Relaxed structures: P63/mmc Nd(0001) on Im-3m Ta(110)

5 cells of Nd(0001) on 8 of Ta(110), with [1-100] along [001]; the film is strained by +3.1% and +1.0% in the plane and −2.5% along its normal. The learned potential PET-MAD placed the film on the substrate, for up to three pairs of terminations. DFT then relaxed up to 6 Å on each side of the interface, with the rest of the substrate held and the rest of the film rigid, and the same atoms of each slab alone.

The interface (Nd20Ta40), relaxed in r2SCAN+rVV10:
60
Lattice="-3.8036 -5.3791 0 5.7054 -8.0687 0 0 0 33.6" pbc="T T F"
Ta 0.952 -10.761 6.59
Ta 0.001 -8.071 6.59
Ta 2.853 -8.071 6.59
Ta -0.95 -5.382 6.59
Ta 1.902 -5.382 6.59
Ta -1.901 -2.692 6.59
Ta 0.952 -2.692 6.59
Ta 0.001 -0.003 6.59
Ta 1.902 -9.414 8.795
Ta -1.901 -6.725 8.795
Ta 0.951 -6.725 8.795
Ta 3.804 -6.725 8.795
Ta -2.852 -4.035 8.795
Ta 0 -4.035 8.795
Ta 2.853 -4.035 8.795
Ta -0.951 -1.346 8.795
Ta 0.951 -10.758 11.159
Ta 0 -8.069 11.159
Ta 2.853 -8.069 11.159
Ta -0.951 -5.379 11.159
Ta 1.902 -5.379 11.159
Ta -1.902 -2.69 11.159
Ta 0.951 -2.69 11.159
Ta 0 0 11.159
Ta 1.899 -9.406 13.478
Ta -1.892 -6.711 13.485
Ta 0.954 -6.714 13.496
Ta 3.805 -6.718 13.479
Ta -2.848 -4.026 13.493
Ta -0.01 -4.042 13.494
Ta 2.842 -4.04 13.49
Ta -0.954 -1.35 13.487
Ta 0.989 -10.766 15.727
Ta -0.004 -8.101 15.725
Ta 5.67 -8.078 15.725
Ta 2.824 -8.031 15.732
Ta 0.966 -2.654 15.689
Ta -0.971 -5.407 15.816
Ta 1.879 -5.348 15.819
Ta -1.876 -2.694 15.799
Nd 3.251 -9.243 18.525
Nd 3.606 -5.46 18.52
Nd 0.611 -3.265 18.549
Nd 0.309 -6.988 18.566
Nd -2.839 -4.782 18.558
Nd 1.974 -10.928 21.46
Nd -1.052 -8.849 21.454
Nd 2.448 -7.229 21.471
Nd -0.665 -5.081 21.461
Nd -0.284 -1.326 21.46
Nd 3.224 -9.196 24.43
Nd 0.181 -7.044 24.43
Nd 3.604 -5.43 24.43
Nd -2.862 -4.893 24.43
Nd 0.561 -3.279 24.43
Nd 1.946 -10.997 27.186
Nd -1.097 -8.845 27.186
Nd 2.326 -7.232 27.186
Nd -0.717 -5.08 27.186
Nd -0.337 -1.315 27.186

The strained slab of P63/mmc Nd(0001) alone (Nd20), relaxed in r2SCAN+rVV10:
20
Lattice="-3.8036 -5.3791 0 5.7054 -8.0687 0 0 0 21.6" pbc="T T F"
Nd 3.034 -8.71 6.42
Nd 0.389 -2.801 6.422
Nd 0.004 -6.549 6.452
Nd 3.443 -4.962 6.455
Nd -3.022 -4.392 6.464
Nd -1.241 -8.331 9.242
Nd -0.479 -0.806 9.237
Nd 1.807 -10.483 9.262
Nd 2.189 -6.726 9.254
Nd -0.85 -4.567 9.265
Nd 3.05 -8.71 12.293
Nd 0.007 -6.559 12.293
Nd 3.431 -4.945 12.293
Nd -3.035 -4.407 12.293
Nd 0.388 -2.793 12.293
Nd 1.772 -10.511 15.05
Nd -1.271 -8.36 15.05
Nd 2.152 -6.746 15.05
Nd -0.891 -4.594 15.05
Nd -0.51 -0.829 15.05
